Relaxed surfaces of NbMoO4 (Cmmm)

Miller indices refer to the conventional cell with roughly a = 6.7 Å, b = 6.8 Å, c = 3.1 Å. A slab's termination, or an adsorbate's site, needn't be the most stable one. Unless it was free, the lattice is the bulk crystal's, which may come from another functional.

A (010) slab (8 Mo, 8 Nb and 32 O atoms), relaxed in r2SCAN+rVV10+U with the first 20 atoms held:
48
Lattice="6.2459 0 0 0 6.7222 0 0 0 27.516" pbc="T T F"
Mo 1.561 0 12.06
Mo 4.684 0 12.06
O 0 1.409 12.06
O 3.123 1.409 12.06
Nb 0 3.361 12.06
Nb 3.123 3.361 12.06
O 0 5.313 12.06
O 3.123 5.313 12.06
O 1.561 3.361 13.332
O 4.684 3.361 13.332
O 1.561 0 14.184
O 4.684 0 14.184
Nb 0 0 15.456
Nb 3.123 0 15.456
O 0 1.952 15.456
O 3.123 1.952 15.456
Mo 1.561 3.361 15.456
Mo 4.684 3.361 15.456
O 0 4.77 15.456
O 3.123 4.77 15.456
O 1.561 0 7.448
O 4.684 0 7.448
Nb 0 0 8.585
Nb 3.123 0 8.585
O 0 1.99 8.587
O 3.123 1.99 8.587
O 0 4.732 8.587
O 3.123 4.732 8.587
Mo 1.561 3.361 8.734
Mo 4.684 3.361 8.734
O 1.561 0 9.971
O 4.684 0 9.971
O 1.561 3.361 10.765
O 4.684 3.361 10.765
O 1.561 0 16.751
O 4.684 0 16.751
O 1.561 3.361 17.545
O 4.684 3.361 17.545
Mo 1.561 0 18.782
Mo 4.684 0 18.782
O 0 1.371 18.929
O 3.123 1.371 18.929
Nb 0 3.361 18.931
Nb 3.123 3.361 18.931
O 0 5.351 18.929
O 3.123 5.351 18.929
O 1.561 3.361 20.068
O 4.684 3.361 20.068

A (010) slab (12 Mo, 12 Nb and 48 O atoms), relaxed in r2SCAN+rVV10+U with the first 24 atoms held:
72
Lattice="6.2459 0 0 0 6.7222 0 0 0 34.3098" pbc="T T F"
O 1.561 0 14.184
O 4.684 0 14.184
Nb 0 0 15.456
Nb 3.123 0 15.456
O 0 1.952 15.456
O 3.123 1.952 15.456
Mo 1.561 3.361 15.456
Mo 4.684 3.361 15.456
O 0 4.77 15.456
O 3.123 4.77 15.456
O 1.561 0 16.729
O 4.684 0 16.729
O 1.561 3.361 17.581
O 4.684 3.361 17.581
Mo 1.561 0 18.853
Mo 4.684 0 18.853
O 0 1.409 18.853
O 3.123 1.409 18.853
Nb 0 3.361 18.853
Nb 3.123 3.361 18.853
O 0 5.313 18.853
O 3.123 5.313 18.853
O 1.561 3.361 20.126
O 4.684 3.361 20.126
O 1.561 0 7.42
O 4.684 0 7.42
Nb 0 0 8.556
Nb 3.123 0 8.556
O 0 1.989 8.586
O 3.123 1.989 8.586
O 0 4.733 8.586
O 3.123 4.733 8.586
Mo 1.561 3.361 8.753
Mo 4.684 3.361 8.753
O 1.561 0 9.943
O 4.684 0 9.943
O 1.561 3.361 10.781
O 4.684 3.361 10.781
Mo 1.561 0 12.017
Mo 4.684 0 12.017
O 0 1.419 12.052
O 3.123 1.419 12.052
Nb 0 3.361 12.09
Nb 3.123 3.361 12.09
O 0 5.303 12.052
O 3.123 5.303 12.052
O 1.561 3.361 13.328
O 4.684 3.361 13.328
O 1.561 0 20.982
O 4.684 0 20.982
Nb 0 0 22.22
Nb 3.123 0 22.22
O 0 1.942 22.258
O 3.123 1.942 22.258
Mo 1.561 3.361 22.293
Mo 4.684 3.361 22.293
O 0 4.78 22.258
O 3.123 4.78 22.258
O 1.561 0 23.529
O 4.684 0 23.529
O 1.561 3.361 24.367
O 4.684 3.361 24.367
Mo 1.561 0 25.557
Mo 4.684 0 25.557
O 0 1.372 25.724
O 3.123 1.372 25.724
O 0 5.35 25.724
O 3.123 5.35 25.724
Nb 0 3.361 25.754
Nb 3.123 3.361 25.754
O 1.561 3.361 26.89
O 4.684 3.361 26.89
